Relaxed structures: Fm-3m RbCl(100) on I4/mcm Ba3SiO5(001)

5 cells of RbCl(100) on 2 of Ba3SiO5(001), with [031] along [110]; the film is strained by −1.0% and −1.0% in the plane and +0.5% along its normal. The learned potential PET-MAD placed the film on the substrate, for up to three pairs of terminations. DFT then relaxed up to 6 Å on each side of the interface, with the rest of the substrate held and the rest of the film rigid, and the same atoms of each slab alone.

The interface (48 Ba, 30 Cl, 80 O, 30 Rb and 16 Si atoms), relaxed in r2SCAN+rVV10:
204
Lattice="7.2517 7.2517 0 -7.2517 7.2517 0 0 0 56" pbc="T T F"
O -0.014 7.24 7.325
O 7.238 7.24 7.325
Ba -1.165 1.927 7.389
Ba 1.157 5.317 7.385
Ba -1.165 9.179 7.389
Ba 1.157 12.569 7.385
O 0.989 2.771 9.001
O -0.985 4.454 8.985
O 0.989 10.022 9.001
O -0.985 11.706 8.985
O -4.509 6.19 9.079
O 2.743 6.19 9.079
O -2.739 8.317 9.093
O 4.512 8.317 9.093
Si 0.001 3.621 9.986
Si -3.626 7.249 9.964
Si 3.626 7.249 9.964
Si 0.001 10.873 9.986
Ba 0.002 0.002 10.11
Ba -3.626 3.628 10.058
Ba 3.626 3.628 10.058
Ba 0.002 7.253 10.11
O -0.877 2.658 10.997
O 0.877 4.599 10.985
O -2.651 6.378 10.99
O 4.601 6.378 10.99
O -4.601 8.111 10.996
O 2.65 8.111 10.996
O -0.877 9.91 10.997
O 0.876 11.85 10.985
O 0 0 12.799
Ba 1.318 2.308 12.799
O -3.626 3.626 12.799
O 3.626 3.626 12.799
Ba -1.318 4.944 12.799
Ba -4.944 5.934 12.799
Ba 2.308 5.934 12.799
O 0 7.252 12.799
Ba -2.308 8.57 12.799
Ba 4.944 8.57 12.799
Ba 1.318 9.559 12.799
Ba -1.318 12.196 12.799
O -0.929 2.697 14.625
O 0.929 4.555 14.625
O -2.697 6.323 14.625
O 4.555 6.323 14.625
O -4.555 8.181 14.625
O 2.697 8.181 14.625
O -0.929 9.949 14.625
O 0.929 11.806 14.625
Ba 0 0 15.609
Ba -3.626 3.626 15.609
Si 0 3.626 15.609
Ba 3.626 3.626 15.609
Si -3.626 7.252 15.609
Ba 0 7.252 15.609
Si 3.626 7.252 15.609
Si 0 10.878 15.609
O 0.929 2.697 16.593
O -0.929 4.555 16.593
O -4.555 6.323 16.593
O 2.697 6.323 16.593
O -2.697 8.181 16.593
O 4.555 8.181 16.593
O 0.929 9.949 16.593
O -0.929 11.806 16.593
O 0 0 18.419
Ba -1.318 2.308 18.419
O -3.626 3.626 18.419
O 3.626 3.626 18.419
Ba 1.318 4.944 18.419
Ba -2.308 5.934 18.419
Ba 4.944 5.933 18.419
O 0 7.252 18.419
Ba -4.944 8.57 18.419
Ba 2.308 8.57 18.419
Ba -1.318 9.559 18.419
Ba 1.318 12.196 18.419
O 0.929 2.697 20.246
O -0.929 4.555 20.246
O -4.555 6.323 20.246
O 2.697 6.323 20.246
O -2.697 8.181 20.246
O 4.555 8.181 20.246
O 0.929 9.949 20.246
O -0.929 11.806 20.246
Ba 0 0 21.229
Ba -3.626 3.626 21.229
Si 0 3.626 21.229
Ba 3.626 3.626 21.229
Si -3.626 7.252 21.229
Ba 0 7.252 21.229
Si 3.626 7.252 21.229
Si 0 10.878 21.229
O -0.929 2.697 22.213
O 0.929 4.555 22.213
O -2.697 6.323 22.213
O 4.555 6.323 22.213
O -4.555 8.181 22.213
O 2.697 8.181 22.213
O -0.929 9.949 22.213
O 0.929 11.806 22.213
O -3.623 3.624 24.046
Ba -4.942 5.944 24.043
Ba 4.943 8.558 24.04
O -3.623 10.878 24.038
O -0.001 0 24.109
Ba 1.289 2.345 24.052
Ba -1.318 4.95 24.073
Ba 2.32 5.93 24.059
Ba -2.319 8.575 24.062
Ba 1.316 9.556 24.069
Ba -1.288 12.161 24.057
O -0.002 7.252 24.17
O -1.014 2.799 25.836
O 0.932 4.534 25.847
O 4.537 6.248 25.79
O -4.54 8.254 25.776
O -0.921 9.975 25.847
O 1.026 11.708 25.842
O -2.825 6.292 25.942
O 2.806 8.198 25.919
Ba 3.632 10.868 26.718
Ba -0.001 0.007 26.768
Ba 0.006 7.255 26.829
Ba -3.623 10.877 26.768
Si -0.042 3.663 26.872
Si 3.707 7.18 26.854
Si -3.719 7.335 26.857
Si 0.052 10.845 26.874
O 0.872 2.606 27.717
O -0.864 11.9 27.719
O -0.948 4.691 27.758
O 4.722 8.007 27.84
O -2.775 8.24 27.834
O 0.956 9.814 27.762
O 2.771 6.287 27.85
O -4.743 6.542 27.861
Ba -2.629 5.733 29.362
Ba 2.631 8.783 29.378
Ba 4.959 5.506 29.488
Ba -4.959 9.005 29.497
O -3.626 3.636 29.93
O 3.631 3.631 29.921
Cl -0.008 7.252 31.43
Rb 2.574 5.388 32.038
Rb -2.568 9.144 32.039
Rb 1.735 10.736 32.04
Rb -1.744 3.812 32.053
Cl -4.175 6.395 32.197
Cl 4.164 8.147 32.212
Cl 1.231 2.717 32.416
Cl -1.24 11.825 32.415
Rb -0.006 0.02 32.519
Rb -0.001 7.274 35.203
Cl -1.486 4.325 35.359
Cl 2.841 5.776 35.442
Cl -2.845 8.773 35.44
Cl 1.48 10.226 35.353
Rb -4.298 5.903 35.48
Rb 4.291 8.648 35.485
Cl -0.003 0.023 35.617
Rb 1.453 2.903 35.572
Rb -1.459 11.646 35.572
Rb -0.003 0.024 38.757
Cl 1.448 2.925 38.757
Rb -1.453 4.375 38.757
Cl -4.354 5.825 38.757
Rb 2.898 5.825 38.757
Cl -0.003 7.276 38.757
Rb -2.903 8.726 38.757
Cl 4.348 8.726 38.757
Rb 1.448 10.176 38.757
Cl -1.453 11.627 38.757
Cl -0.003 0.024 42.049
Rb 1.448 2.925 42.049
Cl -1.453 4.375 42.049
Rb -4.354 5.825 42.049
Cl 2.898 5.825 42.049
Rb -0.003 7.276 42.049
Cl -2.903 8.726 42.049
Rb 4.348 8.726 42.049
Cl 1.448 10.176 42.049
Rb -1.453 11.627 42.049
Rb 0.006 0.032 45.34
Rb -1.444 4.383 45.34
Rb 2.907 5.833 45.34
Rb -2.894 8.734 45.34
Rb 1.457 10.184 45.34
Cl 1.458 2.93 45.352
Cl -4.344 5.831 45.352
Cl 0.007 7.281 45.352
Cl 4.358 8.732 45.352
Cl -1.443 11.632 45.352
Cl 0.006 0.021 48.608
Rb 1.454 2.923 48.606
Cl -1.445 4.372 48.608
Rb -4.347 5.824 48.606
Cl 2.907 5.823 48.608
Rb 0.004 7.274 48.606
Cl -2.895 8.723 48.608
Rb 4.355 8.724 48.606
Cl 1.456 10.174 48.608
Rb -1.446 11.625 48.606

The strained slab of Fm-3m RbCl(100) alone (30 Cl and 30 Rb atoms), relaxed in r2SCAN+rVV10:
60
Lattice="7.2517 7.2517 0 -7.2517 7.2517 0 0 0 30.24" pbc="T T F"
Rb -0.011 0.033 6.911
Cl 1.443 2.933 6.923
Rb -1.452 4.39 6.914
Cl -4.361 5.838 6.93
Rb 2.89 5.837 6.932
Cl -0.007 7.296 6.919
Rb -2.91 8.737 6.933
Cl 4.34 8.739 6.92
Rb 1.448 10.192 6.926
Cl -1.46 11.638 6.923
Cl -0.004 0.028 10.173
Rb 1.45 2.926 10.188
Cl -1.453 4.384 10.178
Rb -4.359 5.827 10.196
Cl 2.902 5.829 10.182
Rb 0.001 7.28 10.183
Cl -2.907 8.724 10.184
Rb 4.354 8.735 10.186
Cl 1.448 10.179 10.18
Rb -1.45 11.623 10.188
Rb -0.005 0.03 13.479
Cl 1.445 2.931 13.479
Rb -1.455 4.381 13.479
Cl -4.356 5.831 13.479
Rb 2.896 5.831 13.479
Cl -0.005 7.282 13.479
Rb -2.906 8.732 13.479
Cl 4.346 8.732 13.479
Rb 1.445 10.182 13.479
Cl -1.455 11.633 13.479
Cl -0.005 0.03 16.771
Rb 1.445 2.931 16.771
Cl -1.455 4.381 16.771
Rb -4.356 5.831 16.771
Cl 2.896 5.831 16.771
Rb -0.005 7.282 16.771
Cl -2.906 8.732 16.771
Rb 4.346 8.732 16.771
Cl 1.445 10.182 16.771
Rb -1.455 11.633 16.771
Rb 0.004 0.038 20.062
Cl 1.455 2.936 20.073
Rb -1.446 4.389 20.062
Cl -4.346 5.837 20.073
Rb 2.905 5.839 20.062
Cl 0.005 7.287 20.073
Rb -2.897 8.74 20.062
Cl 4.356 8.738 20.073
Rb 1.454 10.19 20.062
Cl -1.445 11.638 20.073
Cl 0.003 0.028 23.329
Rb 1.452 2.929 23.328
Cl -1.447 4.378 23.329
Rb -4.349 5.83 23.328
Cl 2.904 5.829 23.329
Rb 0.002 7.28 23.328
Cl -2.897 8.729 23.329
Rb 4.353 8.73 23.328
Cl 1.454 10.18 23.329
Rb -1.449 11.631 23.328
